Relaxed crystal structures

CsV2SbO8 (P21/c), relaxed in r2SCAN:
{"group": "P2_1/c", "cell": {"a": 5.615, "b": 16.49, "c": 10.177, "beta": 123.14}, "sites": [["Cs", "4e", 0.2297, 0.22, 0.4922], ["V", "4e", 0.2999, 0.6089, 0.5441], ["V", "4e", 0.4079, 0.5782, 0.1365], ["Sb", "4e", 0.0166, 0.0466, 0.7577], ["O", "4e", 0.152, 0.6809, 0.4188], ["O", "4e", 0.1849, 0.6144, 0.6743], ["O", "4e", 0.1794, 0.6087, 0.9392], ["O", "4e", 0.212, 0.5144, 0.4568], ["O", "4e", 0.2337, 0.5104, 0.1846], ["O", "4e", 0.2785, 0.0378, 0.3362], ["O", "4e", 0.3284, 0.1264, 0.8533], ["O", "4e", 0.4769, 0.6605, 0.2351]]}

YVO4 (I41/a), relaxed in r2SCAN:
{"group": "I4_1/a", "origin": 2, "cell": {"a": 5.028, "c": 11.203}, "sites": [["Y", "4b", 0, 0.25, 0.625], ["V", "4a", 0, 0.25, 0.125], ["O", "16f", 0.1446, -0.0034, 0.2054]]}

ZnV2O6 (C2/m), relaxed in r2SCAN:
{"group": "C2/m", "cell": {"a": 9.265, "b": 3.478, "c": 6.632, "beta": 110.34}, "sites": [["Zn", "2a", 0, 0, 0], ["V", "4i", 0.1958, 0, 0.6607], ["O", "4i", 0.0379, 0, 0.7276], ["O", "4i", 0.3457, 0, 0.8888], ["O", "4i", 0.3059, 0, 0.4325]]}

HgV2O6 (C2/m), relaxed in r2SCAN:
{"group": "C2/m", "cell": {"a": 9.847, "b": 3.615, "c": 6.865, "beta": 101.63}, "sites": [["Hg", "2a", 0, 0, 0], ["V", "4i", 0.2042, 0, 0.6591], ["O", "4i", 0.0448, 0, 0.7195], ["O", "4i", 0.3192, 0, 0.8642], ["O", "4i", 0.2916, 0, 0.421]]}

CdV2O6 (C2/m), relaxed in r2SCAN:
{"group": "C2/m", "cell": {"a": 9.402, "b": 3.538, "c": 6.979, "beta": 112.49}, "sites": [["Cd", "2a", 0, 0, 0], ["V", "4i", 0.1863, 0, 0.6398], ["O", "4i", 0.0298, 0, 0.6976], ["O", "4i", 0.3338, 0, 0.8705], ["O", "4i", 0.3051, 0, 0.4361]]}

CdV2O6 (C2/m), relaxed in PBE0:
{"group": "C2/m", "cell": {"a": 10.346, "b": 3.585, "c": 7.117, "beta": 100.79}, "sites": [["Cd", "2a", 0, 0, 0], ["V", "4i", 0.2491, 0, 0.6775], ["O", "4i", 0.1145, 0, 0.7593], ["O", "4i", 0.3768, 0, 0.8596], ["O", "4i", 0.2375, 0, 0.3962]]}

InVO4 (P2/c), relaxed in r2SCAN:
{"group": "P2/c", "cell": {"a": 4.737, "b": 5.631, "c": 4.942, "beta": 92.15}, "sites": [["In", "2f", 0.5, 0.7005, 0.25], ["V", "2e", 0, 0.181, 0.25], ["O", "4g", 0.2103, 0.9033, 0.4559], ["O", "4g", 0.2485, 0.3765, 0.3889]]}

HgCdV4O12 (P-1), relaxed in r2SCAN:
{"group": "P-1", "cell": {"a": 5.03, "b": 7.125, "c": 6.933, "alpha": 89.95, "beta": 109.73, "gamma": 69.27}, "sites": [["Hg", "1a", 0, 0, 0], ["Cd", "1c", 0, 0.5, 0], ["V", "2i", 0.3731, 0.905, 0.6382], ["V", "2i", 0.3722, 0.4084, 0.6402], ["O", "2i", 0.0548, 0.9853, 0.697], ["O", "2i", 0.0556, 0.4867, 0.6964], ["O", "2i", 0.6565, 0.8264, 0.8671], ["O", "2i", 0.6566, 0.3449, 0.8695], ["O", "2i", 0.6037, 0.8493, 0.4311], ["O", "2i", 0.6152, 0.3461, 0.4401]]}

CdZnV4O12 (P-1), relaxed in r2SCAN:
{"group": "P-1", "cell": {"a": 4.995, "b": 6.998, "c": 6.818, "alpha": 89.89, "beta": 110.93, "gamma": 69.62}, "sites": [["Zn", "1a", 0, 0, 0], ["Cd", "1c", 0, 0.5, 0], ["V", "2i", 0.3823, 0.9086, 0.6547], ["V", "2i", 0.3787, 0.4005, 0.6431], ["O", "2i", 0.0748, 0.9824, 0.7206], ["O", "2i", 0.0642, 0.4814, 0.702], ["O", "2i", 0.6875, 0.8491, 0.8839], ["O", "2i", 0.6783, 0.3095, 0.8758], ["O", "2i", 0.6284, 0.8455, 0.4468], ["O", "2i", 0.5957, 0.3494, 0.4237]]}
